Relaxed structures from a DFT study of Si2H6 adsorbed on bare cubic TaN(100), distorted

They can include metastable forms and reference structures, such as a clean host or a free molecule. Learned potentials proposed many of the starting structures, and made any amorphous part.

A slab (H6N48Si2Ta48), relaxed in r2SCAN+rVV10 with the first 32 atoms held:
104
Lattice="12.4087 0 0 0 12.4087 0 0 0 26" pbc="T T F"
N 0 0 5
N 3.102 0 5
N 6.204 0 5
N 9.306 0 5
Ta 1.551 1.551 5
Ta 4.653 1.551 5
Ta 7.755 1.551 5
Ta 10.858 1.551 5
N 0 3.102 5
N 3.102 3.102 5
N 6.204 3.102 5
N 9.306 3.102 5
Ta 1.551 4.653 5
Ta 4.653 4.653 5
Ta 7.755 4.653 5
Ta 10.858 4.653 5
N 0 6.204 5
N 3.102 6.204 5
N 6.204 6.204 5
N 9.306 6.204 5
Ta 1.551 7.755 5
Ta 4.653 7.755 5
Ta 7.755 7.755 5
Ta 10.858 7.755 5
N 0 9.306 5
N 3.102 9.306 5
N 6.204 9.306 5
N 9.306 9.306 5
Ta 1.551 10.858 5
Ta 4.653 10.858 5
Ta 7.755 10.858 5
Ta 10.858 10.858 5
N 4.598 1.342 7.12
N 10.874 1.366 7.094
N 1.613 1.719 7.093
N 7.833 1.701 7.096
Ta 3.299 3.086 7.137
Ta 9.501 3.11 7.137
N 1.617 4.505 7.104
N 7.8 4.463 7.103
N 4.627 4.835 7.142
N 10.828 4.86 7.133
Ta 9.099 6.206 7.146
N 4.659 7.565 7.082
N 10.777 7.587 7.094
N 1.541 7.959 7.1
N 7.748 7.951 7.074
N 1.503 10.634 7.104
N 4.65 11.05 7.051
N 10.93 11.051 7.078
Ta 9.151 12.36 7.108
Ta 6.351 0.009 7.167
Ta 6.119 3.086 7.193
Ta 12.329 3.119 7.191
Ta 0.128 6.22 7.17
Ta 2.934 6.234 7.162
Ta 6.345 6.21 7.215
Ta 3.26 9.299 7.248
Ta 6.019 9.323 7.169
Ta 12.226 9.278 7.221
Ta 9.407 9.392 7.213
N 7.689 10.717 7.221
Ta 0.184 12.396 7.188
Ta 2.923 12.363 7.181
Ta 1.447 1.666 9.211
Ta 4.747 1.654 9.225
Ta 7.615 1.671 9.201
Ta 10.977 1.682 9.203
Ta 7.626 4.516 9.222
Ta 1.42 4.602 9.225
Ta 10.965 4.575 9.229
Ta 7.703 7.534 9.229
Ta 1.521 7.768 9.194
Ta 10.922 7.786 9.187
Ta 10.823 10.822 9.249
Ta 1.609 10.863 9.191
N 9.314 0.223 9.266
Ta 4.78 4.517 9.255
Ta 4.475 7.764 9.252
Ta 4.551 10.803 9.277
N 3.112 0.076 9.406
N 3.1 3.126 9.425
N 9.332 3.118 9.424
N 3.061 6.142 9.402
N 9.296 6.114 9.365
N 9.28 9.081 9.434
N 6.254 9.287 9.395
N 6.211 12.395 9.363
N 6.099 6.151 9.485
N 12.393 12.406 9.463
N 12.38 6.232 9.564
N 2.985 9.285 9.608
N 12.391 9.327 9.561
Ta 8.188 10.892 9.588
N 0.014 3.113 9.895
N 6.18 3.073 9.981
H 9.654 10.938 10.827
H 7.256 7.877 11.139
H 4.874 10.421 11.12
Si 6.106 9.157 11.159
H 4.926 8.084 11.256
Si 7.54 10.675 12.149
H 6.734 11.718 12.844
H 8.437 10.013 13.132

A slab (H6N48Si2Ta48), relaxed in r2SCAN+rVV10 with the first 32 atoms held:
104
Lattice="12.4087 0 0 0 12.4087 0 0 0 26" pbc="T T F"
N 0 0 5
N 3.102 0 5
N 6.204 0 5
N 9.306 0 5
Ta 1.551 1.551 5
Ta 4.653 1.551 5
Ta 7.755 1.551 5
Ta 10.858 1.551 5
N 0 3.102 5
N 3.102 3.102 5
N 6.204 3.102 5
N 9.306 3.102 5
Ta 1.551 4.653 5
Ta 4.653 4.653 5
Ta 7.755 4.653 5
Ta 10.858 4.653 5
N 0 6.204 5
N 3.102 6.204 5
N 6.204 6.204 5
N 9.306 6.204 5
Ta 1.551 7.755 5
Ta 4.653 7.755 5
Ta 7.755 7.755 5
Ta 10.858 7.755 5
N 0 9.306 5
N 3.102 9.306 5
N 6.204 9.306 5
N 9.306 9.306 5
Ta 1.551 10.858 5
Ta 4.653 10.858 5
Ta 7.755 10.858 5
Ta 10.858 10.858 5
N 4.711 1.381 7.103
N 10.883 1.361 7.116
N 1.526 1.735 7.136
N 7.713 1.742 7.136
Ta 6.004 3.119 7.148
Ta 12.219 3.088 7.145
N 1.513 4.456 7.133
N 4.665 4.845 7.102
N 10.914 4.816 7.105
Ta 0.183 6.215 7.133
Ta 6.372 6.226 7.131
N 4.64 7.563 7.072
N 10.899 7.589 7.106
N 7.759 7.926 7.143
N 1.55 7.952 7.121
Ta 6.031 9.271 7.117
Ta 12.24 9.315 7.148
N 1.55 10.676 7.142
N 7.739 10.654 7.129
N 4.697 11.009 7.099
N 10.886 11.045 7.111
Ta 0.19 12.405 7.113
Ta 6.393 12.381 7.145
Ta 3.028 0.004 7.208
Ta 9.198 0.002 7.216
Ta 3.227 3.097 7.2
Ta 9.424 3.103 7.21
N 7.719 4.478 7.158
Ta 2.984 6.199 7.229
Ta 9.23 6.188 7.214
Ta 3.269 9.305 7.244
Ta 9.443 9.308 7.218
Ta 1.678 1.455 9.246
Ta 4.528 1.483 9.222
Ta 7.867 1.471 9.225
Ta 10.773 1.555 9.209
Ta 1.647 4.73 9.235
Ta 4.57 4.674 9.201
Ta 10.758 4.698 9.223
Ta 1.649 7.664 9.224
Ta 10.783 7.659 9.215
Ta 10.776 10.859 9.201
Ta 1.681 10.982 9.247
N 6.181 3.094 9.319
N 12.392 3.101 9.336
Ta 7.897 4.729 9.253
Ta 7.959 7.574 9.268
Ta 4.524 7.691 9.272
N 12.392 9.301 9.329
Ta 4.479 11.005 9.266
Ta 7.897 10.976 9.272
N 0.018 0.007 9.382
N 6.21 0.026 9.383
N 0.02 6.184 9.435
N 6.237 6.178 9.385
N 6.232 9.295 9.35
N 3.037 9.322 9.524
N 9.296 9.273 9.527
N 3.065 3.106 9.572
N 9.275 3.096 9.603
N 9.399 0.027 9.751
N 3.11 6.167 9.779
N 9.368 6.164 9.946
N 3.077 0.045 9.989
H 4.942 8.163 11.13
Si 6.154 9.369 11.094
H 7.335 10.6 11.141
H 5.06 10.447 11.358
H 7.087 6.695 12.65
Si 7.346 8.156 12.712
H 8.8 8.449 12.696
H 6.798 8.651 14.012

A slab (H6N48Si2Ta48), relaxed in r2SCAN+rVV10 with the first 32 atoms held:
104
Lattice="12.4087 0 0 0 12.4087 0 0 0 26" pbc="T T F"
N 0 0 5
N 3.102 0 5
N 6.204 0 5
N 9.306 0 5
Ta 1.551 1.551 5
Ta 4.653 1.551 5
Ta 7.755 1.551 5
Ta 10.858 1.551 5
N 0 3.102 5
N 3.102 3.102 5
N 6.204 3.102 5
N 9.306 3.102 5
Ta 1.551 4.653 5
Ta 4.653 4.653 5
Ta 7.755 4.653 5
Ta 10.858 4.653 5
N 0 6.204 5
N 3.102 6.204 5
N 6.204 6.204 5
N 9.306 6.204 5
Ta 1.551 7.755 5
Ta 4.653 7.755 5
Ta 7.755 7.755 5
Ta 10.858 7.755 5
N 0 9.306 5
N 3.102 9.306 5
N 6.204 9.306 5
N 9.306 9.306 5
Ta 1.551 10.858 5
Ta 4.653 10.858 5
Ta 7.755 10.858 5
Ta 10.858 10.858 5
Ta 9.172 0 7.109
N 4.607 1.369 7.104
N 10.857 1.378 7.134
N 1.583 1.739 7.101
N 7.764 1.72 7.149
Ta 9.448 3.094 7.112
N 1.571 4.454 7.098
N 7.764 4.496 7.148
N 4.588 4.833 7.074
N 10.85 4.816 7.149
Ta 2.86 6.204 7.127
Ta 9.175 6.206 7.115
N 4.588 7.576 7.075
N 10.851 7.592 7.149
N 7.761 7.913 7.149
N 1.571 7.954 7.098
Ta 9.447 9.312 7.112
N 1.583 10.669 7.101
N 7.764 10.689 7.149
N 4.607 11.04 7.104
N 10.856 11.03 7.134
Ta 0.156 -0.001 7.205
Ta 2.886 -0.001 7.157
Ta 6.289 0 7.234
Ta 3.312 3.103 7.171
Ta 6.051 3.12 7.218
Ta 12.317 3.105 7.247
Ta 0.142 6.204 7.224
Ta 3.312 9.306 7.171
Ta 6.05 9.289 7.218
Ta 12.317 9.303 7.247
Ta 6.238 6.204 7.263
Ta 7.633 1.431 9.246
Ta 4.782 1.457 9.225
Ta 1.431 1.617 9.222
Ta 10.967 1.655 9.235
N 3.011 6.204 9.24
Ta 1.431 10.791 9.222
Ta 10.967 10.753 9.235
Ta 4.782 10.951 9.224
Ta 7.633 10.978 9.245
N 3.134 3.103 9.332
Ta 10.975 4.532 9.25
Ta 1.436 4.613 9.258
Ta 4.781 4.72 9.316
Ta 7.656 4.767 9.258
N 9.315 6.204 9.347
Ta 7.657 7.642 9.258
Ta 4.781 7.689 9.317
Ta 1.436 7.795 9.258
Ta 10.975 7.875 9.251
N 3.133 9.306 9.332
N 3.069 0 9.371
N 9.307 0 9.359
N 9.306 3.106 9.35
N 9.306 9.302 9.35
N 6.272 3.073 9.523
N 12.332 6.204 9.533
N 6.272 9.335 9.522
N 12.375 -0.001 9.554
N 6.194 0 9.942
N 0.013 3.079 9.882
N 0.013 9.329 9.882
N 6.43 6.204 10.271
H 4.875 4.577 11.238
H 4.876 7.832 11.237
H 1.812 4.987 11.346
H 1.81 7.419 11.346
Si 5.012 6.204 11.493
Si 2.566 6.204 11.937
H 5.614 6.206 12.847
H 1.949 6.203 13.307

A slab (H6N48Si2Ta48), relaxed in r2SCAN+rVV10 with the first 32 atoms held:
104
Lattice="12.4087 0 0 0 12.4087 0 0 0 26" pbc="T T F"
N 0 0 5
N 3.102 0 5
N 6.204 0 5
N 9.306 0 5
Ta 1.551 1.551 5
Ta 4.653 1.551 5
Ta 7.755 1.551 5
Ta 10.858 1.551 5
N 0 3.102 5
N 3.102 3.102 5
N 6.204 3.102 5
N 9.306 3.102 5
Ta 1.551 4.653 5
Ta 4.653 4.653 5
Ta 7.755 4.653 5
Ta 10.858 4.653 5
N 0 6.204 5
N 3.102 6.204 5
N 6.204 6.204 5
N 9.306 6.204 5
Ta 1.551 7.755 5
Ta 4.653 7.755 5
Ta 7.755 7.755 5
Ta 10.858 7.755 5
N 0 9.306 5
N 3.102 9.306 5
N 6.204 9.306 5
N 9.306 9.306 5
Ta 1.551 10.858 5
Ta 4.653 10.858 5
Ta 7.755 10.858 5
Ta 10.858 10.858 5
Ta 9.147 0.005 7.131
N 4.647 1.355 7.109
N 10.838 1.382 7.133
N 1.59 1.737 7.11
N 7.747 1.73 7.1
Ta 9.439 3.129 7.12
N 1.599 4.461 7.101
N 10.86 4.831 7.118
N 4.641 4.862 7.087
Ta 2.899 6.2 7.149
Ta 9.153 6.228 7.148
N 4.639 7.563 7.096
N 10.893 7.583 7.126
N 1.593 7.933 7.108
N 7.728 7.938 7.064
Ta 3.3 9.313 7.142
Ta 9.453 9.272 7.131
N 1.607 10.687 7.101
N 7.775 10.672 7.135
N 10.83 11.018 7.149
N 4.617 11.066 7.119
Ta 2.898 0.01 7.161
Ta 3.298 3.101 7.175
Ta 6.059 3.125 7.174
Ta 12.322 3.098 7.21
N 7.764 4.517 7.167
Ta 0.16 6.196 7.187
Ta 6.053 9.312 7.228
Ta 12.328 9.312 7.223
Ta 0.137 12.407 7.185
Ta 6.342 0.003 7.256
Ta 6.378 6.203 7.259
Ta 4.678 1.501 9.195
Ta 1.448 1.641 9.227
Ta 10.999 1.655 9.232
Ta 1.452 4.576 9.218
Ta 4.66 4.592 9.178
Ta 10.995 4.556 9.22
Ta 1.45 7.845 9.224
Ta 4.719 7.804 9.189
Ta 11.005 7.87 9.229
Ta 1.447 10.786 9.224
Ta 4.738 10.849 9.211
Ta 10.993 10.755 9.246
Ta 7.663 10.959 9.225
Ta 7.666 1.477 9.276
N 9.364 3.103 9.336
N 3.062 6.214 9.346
N 9.453 6.196 9.286
Ta 7.724 7.631 9.289
N 6.151 3.096 9.412
N 3.14 9.314 9.444
N 9.329 9.322 9.354
N 3.058 12.403 9.381
N 9.327 12.404 9.35
N 12.393 0.003 9.545
N 3.119 3.083 9.479
N 0.011 6.212 9.534
N 6.043 6.18 9.532
N 6.258 9.311 9.549
Ta 7.755 4.751 9.629
N 6.119 12.398 9.676
N 0.021 3.103 9.911
N 0.028 9.317 9.916
H 7.84 7.723 11.246
H 7.715 1.655 11.259
Si 7.62 3.194 11.71
Si 8.028 6.205 11.716
H 9.369 6.378 12.354
H 6.331 3.062 12.458
H 8.714 3.095 12.73
H 7.01 6.285 12.809

A slab (H6N48Si2Ta48), relaxed in r2SCAN+rVV10 with the first 32 atoms held:
104
Lattice="12.4087 0 0 0 12.4087 0 0 0 26" pbc="T T F"
N 0 0 5
N 3.102 0 5
N 6.204 0 5
N 9.306 0 5
Ta 1.551 1.551 5
Ta 4.653 1.551 5
Ta 7.755 1.551 5
Ta 10.858 1.551 5
N 0 3.102 5
N 3.102 3.102 5
N 6.204 3.102 5
N 9.306 3.102 5
Ta 1.551 4.653 5
Ta 4.653 4.653 5
Ta 7.755 4.653 5
Ta 10.858 4.653 5
N 0 6.204 5
N 3.102 6.204 5
N 6.204 6.204 5
N 9.306 6.204 5
Ta 1.551 7.755 5
Ta 4.653 7.755 5
Ta 7.755 7.755 5
Ta 10.858 7.755 5
N 0 9.306 5
N 3.102 9.306 5
N 6.204 9.306 5
N 9.306 9.306 5
Ta 1.551 10.858 5
Ta 4.653 10.858 5
Ta 7.755 10.858 5
Ta 10.858 10.858 5
N 11.025 1.47 7.04
Ta 2.906 0.028 7.142
N 4.649 1.356 7.104
N 7.609 1.7 7.079
N 1.521 1.768 7.083
N 1.578 4.456 7.079
N 7.748 4.46 7.134
N 10.789 4.727 7.065
N 4.584 4.852 7.105
Ta 9.139 6.184 7.111
N 4.613 7.591 7.112
N 10.836 7.565 7.129
N 1.592 7.924 7.109
Ta 9.471 9.31 7.101
N 1.62 10.666 7.109
N 7.829 10.777 7.13
N 4.614 11.065 7.105
N 10.847 11.055 7.142
Ta 0.175 0.005 7.212
Ta 9.264 0.165 7.164
Ta 9.381 2.97 7.203
Ta 3.289 3.094 7.164
Ta 6.011 3.11 7.209
Ta 0.125 6.155 7.193
Ta 2.871 6.179 7.152
Ta 6.288 6.21 7.215
N 7.772 7.942 7.151
Ta 3.32 9.326 7.153
Ta 6.081 9.34 7.204
Ta 12.322 9.305 7.211
Ta 6.307 0.006 7.309
Ta 12.298 3.183 7.399
Ta 1.516 1.421 9.19
Ta 4.75 1.56 9.217
Ta 4.767 4.756 9.222
Ta 7.621 4.781 9.231
Ta 4.774 7.687 9.225
Ta 7.633 7.652 9.242
Ta 1.434 7.877 9.217
Ta 10.967 7.895 9.229
Ta 1.436 10.737 9.222
Ta 11.003 10.728 9.243
Ta 4.744 10.855 9.21
Ta 7.688 10.952 9.224
Ta 7.729 1.482 9.314
Ta 1.384 4.593 9.341
N 3.077 6.235 9.333
N 9.29 6.229 9.342
Ta 10.754 1.588 9.374
N 3.121 3.105 9.358
N 9.226 3.218 9.364
Ta 10.98 4.585 9.415
N 12.377 6.298 9.443
N 3.156 9.291 9.399
N 9.308 9.303 9.35
N 9.35 12.295 9.368
N 3.088 12.364 9.402
N 6.214 3.116 9.536
N 12.382 12.371 9.52
N 0.03 2.895 9.593
N 6.259 9.317 9.569
N 6.142 12.402 9.71
N 6.175 6.224 9.918
N 0.011 9.292 9.964
H 8.008 1.447 11.283
H 1.305 4.694 11.289
Si 9.556 1.554 11.705
Si 12.15 4.629 11.739
H 9.519 0.341 12.584
H 9.369 2.733 12.604
H 12.324 3.446 12.635
H 12.26 5.839 12.616

A slab (H6N48Si2Ta48), relaxed in rev-vdW-DF2 with the first 32 atoms held:
104
Lattice="12.4534 0 0 0 12.4534 0 0 0 26.0936" pbc="T T F"
N 0 0 5.018
N 3.113 0 5.018
N 6.226 0 5.018
N 9.339 0 5.018
Ta 1.557 1.557 5.018
Ta 4.67 1.557 5.018
Ta 7.783 1.557 5.018
Ta 10.897 1.557 5.018
N 0 3.113 5.018
N 3.113 3.113 5.018
N 6.226 3.113 5.018
N 9.339 3.113 5.018
Ta 1.557 4.67 5.018
Ta 4.67 4.67 5.018
Ta 7.783 4.67 5.018
Ta 10.897 4.67 5.018
N 0 6.226 5.018
N 3.113 6.226 5.018
N 6.226 6.226 5.018
N 9.339 6.226 5.018
Ta 1.557 7.783 5.018
Ta 4.67 7.783 5.018
Ta 7.783 7.783 5.018
Ta 10.897 7.783 5.018
N 0 9.339 5.018
N 3.113 9.339 5.018
N 6.226 9.339 5.018
N 9.339 9.339 5.018
Ta 1.557 10.897 5.018
Ta 4.67 10.897 5.018
Ta 7.783 10.897 5.018
Ta 10.897 10.897 5.018
N 4.693 1.378 7.144
N 4.673 4.845 7.145
N 10.922 4.836 7.149
N 4.653 7.603 7.101
N 10.913 7.613 7.148
N 7.771 10.71 7.148
N 4.679 11.059 7.123
Ta 0.159 -0.001 7.17
Ta 3.008 0.002 7.249
Ta 9.229 0.001 7.248
N 10.908 1.386 7.157
N 1.533 1.733 7.157
N 7.749 1.728 7.167
Ta 3.228 3.108 7.23
Ta 6.041 3.113 7.168
Ta 9.444 3.114 7.241
Ta 12.28 3.111 7.17
N 1.528 4.489 7.164
N 7.743 4.498 7.177
Ta 0.155 6.233 7.178
Ta 6.369 6.245 7.181
Ta 9.237 6.214 7.244
N 1.556 7.964 7.154
N 7.77 7.952 7.162
Ta 6.056 9.326 7.152
Ta 9.457 9.34 7.239
Ta 12.296 9.339 7.171
N 1.551 10.718 7.159
N 10.913 11.066 7.15
Ta 6.388 12.424 7.19
Ta 2.991 6.222 7.263
Ta 3.269 9.337 7.259
Ta 1.631 1.493 9.279
Ta 4.575 1.541 9.257
Ta 7.873 1.497 9.274
Ta 10.82 1.555 9.264
Ta 1.635 4.731 9.283
Ta 4.6 4.681 9.252
Ta 7.891 4.72 9.285
Ta 10.824 4.669 9.266
Ta 7.958 7.622 9.293
Ta 1.629 7.703 9.269
Ta 4.554 7.723 9.312
Ta 10.847 7.731 9.255
Ta 10.822 10.902 9.253
Ta 1.634 10.988 9.272
Ta 4.516 11.004 9.294
Ta 7.899 11.013 9.311
N 6.221 0.029 9.437
N 6.205 3.109 9.386
N 12.442 3.107 9.405
N 6.252 6.204 9.448
N 6.253 9.323 9.401
N 12.436 9.339 9.39
N 0.002 0.007 9.463
N 0.011 6.208 9.489
N 3.05 9.35 9.548
N 3.081 3.118 9.614
N 9.314 3.105 9.641
N 9.326 9.315 9.554
N 9.407 0.027 9.746
N 3.096 0.045 9.829
N 3.116 6.195 9.751
N 9.412 6.183 9.826
H 4.943 8.193 11.182
Si 6.17 9.406 11.163
H 7.349 10.652 11.192
H 5.046 10.505 11.361
H 7.115 6.716 12.717
H 8.845 8.48 12.74
Si 7.383 8.184 12.772
H 6.846 8.689 14.083

A slab (H6N48Si2Ta48), relaxed in vdW-DF2 with the first 32 atoms held:
104
Lattice="12.7711 0 0 0 12.7711 0 0 0 26.7592" pbc="T T F"
N 0 0 5.146
N 3.193 0 5.146
N 6.385 0 5.146
N 9.578 0 5.146
Ta 1.596 1.596 5.146
Ta 4.789 1.596 5.146
Ta 7.981 1.596 5.146
Ta 11.175 1.596 5.146
N 0 3.193 5.146
N 3.193 3.193 5.146
N 6.385 3.193 5.146
N 9.578 3.193 5.146
Ta 1.596 4.789 5.146
Ta 4.789 4.789 5.146
Ta 7.981 4.789 5.146
Ta 11.175 4.789 5.146
N 0 6.385 5.146
N 3.193 6.385 5.146
N 6.385 6.385 5.146
N 9.578 6.385 5.146
Ta 1.596 7.981 5.146
Ta 4.789 7.981 5.146
Ta 7.981 7.981 5.146
Ta 11.175 7.981 5.146
N 0 9.578 5.146
N 3.193 9.578 5.146
N 6.385 9.578 5.146
N 9.578 9.578 5.146
Ta 1.596 11.175 5.146
Ta 4.789 11.175 5.146
Ta 7.981 11.175 5.146
Ta 11.175 11.175 5.146
N 4.617 7.802 7.203
N 4.894 1.396 7.309
N 11.234 1.42 7.327
N 1.558 1.78 7.349
N 11.263 4.946 7.316
N 4.806 4.962 7.339
Ta 0.201 6.396 7.334
N 11.211 7.844 7.346
N 8.078 8.098 7.35
N 4.893 11.252 7.32
N 11.285 11.372 7.329
Ta 0.243 12.746 7.338
Ta 6.638 12.724 7.347
N 7.924 1.802 7.362
Ta 3.312 3.169 7.387
Ta 6.163 3.206 7.377
Ta 9.687 3.211 7.395
Ta 12.555 3.185 7.392
N 1.522 4.551 7.36
N 7.892 4.712 7.375
Ta 3.053 6.342 7.445
Ta 6.414 6.535 7.428
N 1.602 8.171 7.351
Ta 6.256 9.409 7.379
Ta 9.718 9.633 7.406
Ta 12.597 9.586 7.381
N 7.89 10.911 7.412
N 1.602 10.972 7.372
Ta 3.147 12.762 7.434
Ta 9.554 12.763 7.411
Ta 9.552 6.349 7.497
Ta 3.344 9.571 7.504
Ta 8.142 1.446 9.528
Ta 1.733 1.502 9.534
Ta 11.042 1.495 9.528
Ta 4.64 1.555 9.502
N 6.333 3.19 9.526
N 12.723 3.177 9.544
Ta 11.036 4.841 9.54
Ta 4.665 4.925 9.536
Ta 11.086 7.821 9.539
N 12.739 9.574 9.53
Ta 11.046 11.26 9.52
N 6.407 0.015 9.607
Ta 1.732 4.918 9.555
Ta 8.126 4.877 9.556
Ta 8.206 7.759 9.568
Ta 1.76 7.878 9.561
Ta 4.712 7.907 9.612
Ta 1.73 11.335 9.558
Ta 8.175 11.298 9.593
Ta 4.58 11.378 9.55
N 0.016 0.022 9.656
N 6.436 6.323 9.74
N 0.032 6.364 9.677
N 6.471 9.53 9.708
N 3.152 3.228 9.797
N 9.538 3.17 9.804
N 9.605 9.518 9.755
N 3.123 9.617 9.796
N 3.172 6.377 10.244
N 9.65 0.027 10.282
N 3.162 0.068 10.316
N 9.631 6.326 10.314
H 5.106 8.409 11.447
Si 6.349 9.686 11.465
H 7.551 10.893 11.467
H 5.262 10.729 11.744
H 7.131 7.085 13.226
Si 7.391 8.542 13.27
H 8.846 8.814 13.318
H 6.758 9.104 14.493

A slab (H6N48Si2Ta48), relaxed in RPBE with the first 32 atoms held:
104
Lattice="12.5552 0 0 0 12.5552 0 0 0 26.3068" pbc="T T F"
N 0 0 5.059
N 3.139 0 5.059
N 6.277 0 5.059
N 9.416 0 5.059
Ta 1.569 1.569 5.059
Ta 4.708 1.569 5.059
Ta 7.846 1.569 5.059
Ta 10.986 1.569 5.059
N 0 3.139 5.059
N 3.139 3.139 5.059
N 6.277 3.139 5.059
N 9.416 3.139 5.059
Ta 1.569 4.708 5.059
Ta 4.708 4.708 5.059
Ta 7.846 4.708 5.059
Ta 10.986 4.708 5.059
N 0 6.277 5.059
N 3.139 6.277 5.059
N 6.277 6.277 5.059
N 9.416 6.277 5.059
Ta 1.569 7.846 5.059
Ta 4.708 7.846 5.059
Ta 7.846 7.846 5.059
Ta 10.986 7.846 5.059
N 0 9.416 5.059
N 3.139 9.416 5.059
N 6.277 9.416 5.059
N 9.416 9.416 5.059
Ta 1.569 10.986 5.059
Ta 4.708 10.986 5.059
Ta 7.846 10.986 5.059
Ta 10.986 10.986 5.059
Ta 0.171 -0.001 7.232
N 4.752 1.403 7.187
N 11.011 1.393 7.198
N 7.802 1.748 7.222
N 1.54 1.756 7.208
Ta 6.085 3.145 7.242
Ta 12.365 3.126 7.244
N 1.518 4.515 7.216
N 7.804 4.531 7.235
N 4.729 4.881 7.189
N 11.031 4.866 7.188
Ta 0.166 6.288 7.237
Ta 6.426 6.3 7.245
N 4.701 7.666 7.157
N 11.015 7.686 7.192
N 1.564 8.033 7.209
N 7.837 8.016 7.231
Ta 6.109 9.39 7.204
Ta 12.393 9.417 7.24
N 1.564 10.803 7.213
N 7.819 10.787 7.226
N 4.737 11.134 7.184
N 11.023 11.153 7.196
Ta 3.06 0.006 7.275
Ta 3.25 3.139 7.265
Ta 9.524 3.135 7.272
Ta 3.039 6.269 7.282
Ta 9.335 6.264 7.284
Ta 3.298 9.409 7.311
Ta 9.536 9.423 7.284
Ta 6.45 12.522 7.254
Ta 9.331 12.552 7.269
Ta 1.671 1.484 9.341
Ta 4.582 1.507 9.323
Ta 7.972 1.478 9.339
Ta 10.89 1.512 9.328
Ta 1.683 4.797 9.349
Ta 4.611 4.779 9.319
Ta 7.987 4.781 9.349
Ta 10.895 4.759 9.326
Ta 1.681 7.741 9.338
Ta 10.924 7.744 9.319
Ta 10.885 11.05 9.321
Ta 1.676 11.107 9.338
N 6.245 3.134 9.429
Ta 8.055 7.666 9.377
Ta 4.585 7.757 9.394
N 12.53 9.413 9.437
Ta 4.531 11.14 9.373
Ta 7.989 11.117 9.399
N 6.284 0.035 9.519
N 12.533 3.132 9.45
N 6.32 6.249 9.536
N 6.308 9.393 9.483
N 0.012 0.007 9.557
N 0.03 6.257 9.577
N 3.079 9.432 9.61
N 9.426 9.389 9.617
N 3.113 3.147 9.667
N 9.402 3.128 9.686
N 9.476 0.03 9.989
N 3.128 6.246 9.989
N 9.479 6.236 10.04
N 3.102 0.05 10.061
H 4.992 8.271 11.263
Si 6.203 9.495 11.254
H 7.395 10.718 11.276
H 5.094 10.584 11.485
Si 7.232 8.451 13.123
H 6.975 6.978 13.174
H 8.699 8.731 13.194
H 6.585 9.072 14.334

A slab (H6N48Si2Ta48), relaxed in rev-vdW-DF2 with the first 32 atoms held:
104
Lattice="12.4534 0 0 0 12.4534 0 0 0 26.0936" pbc="T T F"
N 0 0 5.018
N 3.113 0 5.018
N 6.226 0 5.018
N 9.339 0 5.018
Ta 1.557 1.557 5.018
Ta 4.67 1.557 5.018
Ta 7.783 1.557 5.018
Ta 10.897 1.557 5.018
N 0 3.113 5.018
N 3.113 3.113 5.018
N 6.226 3.113 5.018
N 9.339 3.113 5.018
Ta 1.557 4.67 5.018
Ta 4.67 4.67 5.018
Ta 7.783 4.67 5.018
Ta 10.897 4.67 5.018
N 0 6.226 5.018
N 3.113 6.226 5.018
N 6.226 6.226 5.018
N 9.339 6.226 5.018
Ta 1.557 7.783 5.018
Ta 4.67 7.783 5.018
Ta 7.783 7.783 5.018
Ta 10.897 7.783 5.018
N 0 9.339 5.018
N 3.113 9.339 5.018
N 6.226 9.339 5.018
N 9.339 9.339 5.018
Ta 1.557 10.897 5.018
Ta 4.67 10.897 5.018
Ta 7.783 10.897 5.018
Ta 10.897 10.897 5.018
N 10.979 1.41 7.084
N 1.547 1.742 7.131
N 7.718 1.731 7.106
N 1.578 4.482 7.105
N 10.847 4.807 7.099
N 4.633 4.856 7.149
N 4.651 11.076 7.147
Ta 2.947 0.002 7.168
Ta 9.232 0.077 7.199
N 4.669 1.378 7.152
Ta 3.277 3.114 7.183
Ta 9.477 3.057 7.217
N 7.792 4.49 7.157
Ta 0.115 6.178 7.248
Ta 2.923 6.213 7.183
Ta 6.334 6.224 7.246
Ta 9.182 6.217 7.166
N 4.655 7.606 7.162
N 10.889 7.602 7.153
N 1.566 7.945 7.151
N 7.793 7.955 7.168
Ta 3.286 9.335 7.18
Ta 6.114 9.349 7.245
Ta 9.495 9.338 7.155
N 1.592 10.709 7.151
N 7.827 10.762 7.157
N 10.886 11.075 7.166
Ta 0.144 0 7.251
Ta 6.358 0.011 7.28
Ta 6.081 3.115 7.256
Ta 12.312 3.154 7.313
Ta 12.347 9.338 7.25
Ta 1.519 1.451 9.238
Ta 7.791 1.514 9.338
Ta 4.763 1.6 9.267
Ta 1.443 4.657 9.346
Ta 4.749 4.68 9.26
Ta 7.683 4.757 9.26
Ta 7.691 7.743 9.27
Ta 1.486 7.842 9.256
Ta 4.752 7.8 9.271
Ta 10.961 7.892 9.259
Ta 1.486 10.845 9.261
Ta 11 10.809 9.273
Ta 4.731 10.858 9.259
Ta 7.71 10.923 9.261
Ta 10.823 1.581 9.389
N 3.138 3.104 9.424
N 9.297 3.221 9.403
Ta 11.025 4.625 9.421
N 3.093 6.246 9.405
N 9.334 6.252 9.401
N 9.327 9.334 9.438
N 9.357 12.341 9.411
N 3.112 12.428 9.441
N 0.041 2.969 9.542
N 12.424 6.322 9.504
N 3.146 9.332 9.485
N 6.258 3.126 9.616
N 6.183 12.446 9.641
N 12.427 12.426 9.58
N 6.178 6.247 9.734
N 6.253 9.346 9.678
N 0.03 9.334 9.793
H 8.057 1.462 11.307
H 1.314 4.719 11.312
Si 9.622 1.563 11.735
Si 12.196 4.641 11.77
H 9.566 0.349 12.627
H 9.43 2.759 12.627
H 12.391 3.438 12.652
H 12.295 5.848 12.667
